Relaxed structures: MgSe/CdS0.125Se0.875 on MgSe(110)

Each layer is strained to the substrate's lattice, and an alloy is one quasirandom cell.

Bulk CdS0.125Se0.875, strained in its (110) plane (16 Cd, 2 S and 14 Se atoms), relaxed in r2SCAN+rVV10:
32
Lattice="8.3919 0 0 0 11.868 0 0 0 8.8386" pbc="T T T"
Cd 4.192 0.056 1.107
Se 2.09 4.375 1.116
Se 6.301 4.395 1.118
Cd 0.008 5.966 1.103
Cd 4.187 5.951 1.106
Se 2.081 10.37 1.113
Se 6.311 10.371 1.113
Cd 0.006 0.114 1.173
S 0.018 1.475 3.324
Se 4.18 1.474 3.323
Cd 6.352 2.949 3.318
Se 0.007 7.361 3.327
Se 4.189 7.356 3.327
Cd 2.101 8.937 3.313
Cd 6.291 8.923 3.316
Cd 2.042 3.008 3.379
Cd 4.199 0.038 5.522
Cd 8.39 0.097 5.458
S 2.089 4.4 5.511
Se 6.301 4.402 5.511
Cd 0.057 5.914 5.525
Cd 4.137 5.898 5.521
Se 2.081 10.366 5.516
Se 6.312 10.363 5.516
Se 0.017 1.447 7.726
Se 4.179 1.468 7.726
Cd 6.302 3.001 7.732
Cd 2.088 3.058 7.667
Se 0.007 7.364 7.72
Se 4.188 7.364 7.72
Cd 6.299 8.94 7.732
Cd 2.093 8.954 7.736

A superlattice of the two layers (32 Cd, 32 Mg, 4 S and 60 Se atoms), relaxed in r2SCAN:
128
Lattice="8.3919 0 0 0 11.868 0 0 0 34.4612" pbc="T T T"
Mg 0.002 0.016 1.056
Mg 4.193 0.017 1.071
Se 2.099 4.488 1.088
Se 6.293 4.494 1.117
Mg 0.003 5.944 1.081
Mg 4.193 5.949 1.07
Se 2.098 10.424 1.109
Se 6.293 10.423 1.09
Se -0.001 1.496 3.152
Se 4.196 1.498 3.162
Mg 2.098 2.972 3.155
Mg 6.294 2.973 3.173
Se 4.197 7.436 3.159
Se 8.391 7.437 3.164
Mg 2.098 8.908 3.171
Mg 6.294 8.912 3.163
Mg 0 0.01 5.248
Se 2.098 4.46 5.248
Mg 4.196 5.943 5.25
Mg 4.196 0.009 5.252
Se 6.294 4.463 5.26
Mg 0 5.943 5.252
Se 2.098 10.398 5.259
Se 6.294 10.397 5.255
Se 0 1.494 7.344
Se 4.195 1.495 7.344
Mg 2.098 2.976 7.344
Mg 6.294 2.974 7.349
Se 0 7.428 7.344
Se 4.196 7.427 7.344
Mg 2.098 8.909 7.348
Mg 6.294 8.909 7.346
Mg 0 0.01 9.44
Mg 4.196 0.008 9.435
Se 2.098 4.46 9.439
Se 6.294 4.461 9.439
Mg 0 5.941 9.435
Mg 4.196 5.941 9.437
Se 2.097 10.396 9.439
Se 6.294 10.396 9.439
Se 0 1.495 11.535
Se 4.196 1.498 11.524
Mg 2.098 2.978 11.536
Mg 6.294 2.977 11.532
Se 0 7.431 11.524
Se 4.196 7.431 11.528
Mg 2.098 8.91 11.532
Mg 6.294 8.911 11.533
Mg 0 0.005 13.627
Mg 4.196 0.006 13.61
Se 2.099 4.47 13.63
Se 6.293 4.471 13.62
Mg 0 5.944 13.614
Mg 4.196 5.949 13.622
Se 2.098 10.4 13.622
Se 6.293 10.399 13.626
Se -0.001 1.517 15.697
Se 4.196 1.523 15.668
Mg 2.095 2.975 15.715
Mg 6.296 2.975 15.7
Se 4.197 7.462 15.694
Se 8.391 7.463 15.675
Mg 2.095 8.921 15.715
Mg 6.296 8.926 15.726
Se 6.302 4.357 17.839
Cd 0.004 5.953 17.847
Se 2.079 10.339 17.843
Cd 4.192 0.037 17.862
Cd 0.004 0.099 17.941
Se 2.089 4.346 17.869
Cd 4.191 5.933 17.861
Se 6.313 10.341 17.862
S 0.017 1.464 20.096
Se 4.18 1.456 20.087
Cd 6.348 2.943 20.071
Se 0.008 7.34 20.086
Se 4.187 7.336 20.092
Cd 2.101 8.927 20.067
Cd 6.291 8.909 20.079
Cd 2.045 3.001 20.153
Cd 8.39 0.084 22.233
Cd 4.2 0.026 22.296
S 2.089 4.391 22.289
Se 6.3 4.387 22.279
Cd 0.053 5.906 22.298
Cd 4.14 5.89 22.298
Se 6.312 10.346 22.286
Se 2.082 10.351 22.282
Cd 2.088 3.047 24.449
Se 0.016 1.434 24.506
Se 4.179 1.455 24.506
Cd 6.302 2.991 24.51
Se 0.007 7.352 24.502
Se 4.189 7.354 24.502
Cd 2.093 8.946 24.513
Cd 6.299 8.932 24.513
Cd 4.192 0.047 26.735
Se 2.091 4.363 26.742
Se 6.303 4.382 26.743
Cd 4.188 5.94 26.731
Cd 0.01 5.956 26.731
Se 2.083 10.357 26.739
Se 6.312 10.361 26.739
Cd 0.008 0.105 26.799
Cd 2.103 8.926 28.946
Cd 6.292 8.911 28.946
S 0.017 1.464 28.954
Se 4.181 1.457 28.964
Cd 6.349 2.94 28.95
Cd 2.045 2.997 29.012
Se 0.009 7.346 28.966
Se 4.19 7.34 28.961
Cd 8.391 0.089 31.094
S 2.088 4.384 31.15
Cd 4.2 0.03 31.177
Se 6.302 4.379 31.16
Cd 0.054 5.905 31.175
Cd 4.14 5.884 31.163
Se 6.313 10.346 31.153
Se 2.082 10.35 31.159
Cd 2.093 3.049 33.318
Se 0.018 1.423 33.377
Se 4.178 1.435 33.409
Cd 6.299 2.99 33.399
Se 0.008 7.325 33.4
Se 4.187 7.327 33.381
Cd 2.094 8.933 33.385
Cd 6.297 8.914 33.371
